Relaxed surfaces of Nb2PdNi5 (P21/m)

Miller indices refer to the conventional cell with roughly a = 4.6 Å, b = 5.2 Å, c = 25.8 Å, beta = 90.0°. A slab's termination, or an adsorbate's site, needn't be the most stable one. Unless it was free, the lattice is the bulk crystal's, which may come from another functional.

A (001) slab (12 Nb, 30 Ni and 6 Pd atoms), relaxed in r2SCAN:
48
Lattice="4.6015 0 0 0 5.1685 0 0 0 38.0287" pbc="T T F"
Pd 1.602 3.876 7.193
Pd 3.906 2.593 7.465
Pd 3.906 5.159 7.465
Nb 1.617 1.292 7.726
Nb 2.974 3.876 9.642
Ni 3.076 1.292 9.708
Ni 0.756 2.587 9.69
Ni 0.756 5.166 9.69
Ni 3.86 0 11.739
Ni 3.86 2.584 11.739
Nb 1.583 1.292 11.773
Ni 1.454 3.876 11.752
Ni 3.144 1.292 13.826
Ni 0.709 2.602 13.83
Nb 2.974 3.876 13.831
Ni 0.709 5.151 13.83
Ni 3.86 0.014 15.904
Nb 1.596 1.292 15.901
Ni 3.86 2.571 15.904
Ni 1.432 3.876 15.904
Ni 3.143 1.292 17.976
Ni 0.716 2.598 17.977
Nb 2.98 3.876 17.977
Ni 0.716 5.155 17.977
Ni 3.867 0.014 20.051
Nb 1.603 1.292 20.051
Ni 3.867 2.571 20.051
Ni 1.44 3.876 20.053
Ni 3.151 1.292 22.124
Ni 0.723 2.598 22.125
Nb 2.987 3.876 22.127
Ni 0.723 5.155 22.125
Ni 3.874 0.017 24.198
Nb 1.61 1.292 24.198
Ni 3.874 2.567 24.198
Ni 1.439 3.876 24.203
Ni 0.723 0 26.29
Ni 3.129 1.292 26.277
Ni 0.723 2.584 26.29
Nb 3 3.876 26.256
Ni 3.827 0.002 28.338
Ni 3.827 2.582 28.338
Ni 1.507 3.876 28.321
Nb 1.609 1.292 28.387
Nb 2.966 3.876 30.302
Pd 0.677 0.009 30.564
Pd 0.677 2.575 30.564
Pd 2.981 1.292 30.836
